Relaxed structures: WSSe on In2Se3-tet

In the stack, the two sheets are strained by up to about 3% to share a cell.

The stack (In24S19Se55W19), relaxed in r2SCAN+rVV10:
117
Lattice="14.0419 0 0 7.0209 12.1606 0 0 0 27.5033" pbc="T T F"
Se 0 0 7.006
Se 7.021 0 7.007
Se 3.511 2.027 7.007
Se 10.531 2.027 7.007
Se 7.021 4.054 7.007
Se 14.042 4.054 7.007
Se 3.511 6.08 7.007
Se 10.531 6.08 7.007
Se 7.021 8.107 7.007
Se 14.042 8.107 7.008
Se 10.532 10.134 7.007
Se 17.552 10.134 7.008
In 4.68 0 8.312
In 11.702 0 8.312
In 1.17 2.027 8.313
In 8.191 2.027 8.312
In 4.681 4.053 8.312
In 11.702 4.053 8.312
In 8.191 6.08 8.312
In 15.212 6.08 8.312
In 4.681 8.107 8.312
In 11.701 8.107 8.312
In 8.191 10.134 8.312
In 15.212 10.134 8.312
Se 2.34 0.001 9.993
Se 9.361 0 9.993
Se 5.85 2.028 9.994
Se 12.872 2.026 9.993
Se 2.34 4.054 9.993
Se 9.361 4.053 9.994
Se 5.851 6.081 9.994
Se 12.871 6.08 9.993
Se 9.362 8.107 9.994
Se 16.382 8.107 9.993
Se 5.852 10.134 9.993
Se 12.872 10.135 9.993
In 2.339 0.001 12.508
In 9.363 0.003 12.507
In 5.85 2.03 12.507
In 12.872 2.027 12.508
In 2.34 4.051 12.507
In 9.361 4.054 12.508
In 5.853 6.079 12.508
In 12.87 6.077 12.507
In 9.36 8.107 12.508
In 16.384 8.106 12.506
In 5.854 10.134 12.507
In 12.869 10.135 12.506
Se 0.003 0.001 13.744
Se 7.021 0.005 13.733
Se 3.508 2.028 13.744
Se 10.535 2.028 13.741
Se 14.04 4.049 13.742
Se 7.021 4.055 13.744
Se 3.511 6.075 13.737
Se 10.528 6.079 13.741
Se 7.023 8.106 13.743
Se 14.039 8.105 13.729
Se 10.528 10.138 13.739
Se 17.558 10.133 13.732
Se 4.008 0.592 17.263
Se 9.544 1.231 17.268
Se 15.091 1.878 17.257
Se 6.591 2.512 17.264
Se 12.134 3.157 17.261
Se 3.636 3.8 17.261
Se 9.179 4.436 17.26
Se 14.725 5.083 17.268
Se 6.221 5.72 17.262
Se 11.772 6.359 17.268
Se 17.305 7.004 17.274
Se 8.812 7.638 17.262
Se 14.355 8.28 17.284
Se 5.847 8.92 17.266
Se 11.403 9.553 17.272
Se 16.932 10.197 17.28
Se 8.44 10.836 17.26
Se 13.982 11.471 17.279
Se 19.52 12.117 17.263
W 0.31 0.171 18.968
W 5.852 0.809 18.976
W 11.395 1.451 18.972
W 2.897 2.089 18.968
W 8.44 2.729 18.971
W 13.983 3.37 18.97
W 5.484 4.01 18.969
W 11.027 4.65 18.971
W 16.57 5.291 18.975
W 8.07 5.93 18.968
W 13.614 6.571 18.98
W 5.115 7.212 18.974
W 10.658 7.849 18.975
W 16.2 8.492 18.986
W 7.699 9.13 18.969
W 13.243 9.769 18.986
W 18.786 10.411 18.977
W 10.287 11.049 18.972
W 15.828 11.691 18.982
S 4.002 0.597 20.508
S 9.549 1.239 20.511
S 15.092 1.876 20.505
S 6.591 2.519 20.508
S 12.136 3.158 20.507
S 3.637 3.795 20.507
S 9.178 4.437 20.507
S 14.722 5.074 20.51
S 6.223 5.716 20.506
S 11.764 6.355 20.511
S 17.311 6.995 20.514
S 8.808 7.636 20.507
S 14.352 8.275 20.52
S 5.854 8.918 20.51
S 11.392 9.557 20.513
S 16.94 10.199 20.516
S 8.438 10.837 20.505
S 13.98 11.478 20.516
S 19.526 12.12 20.508
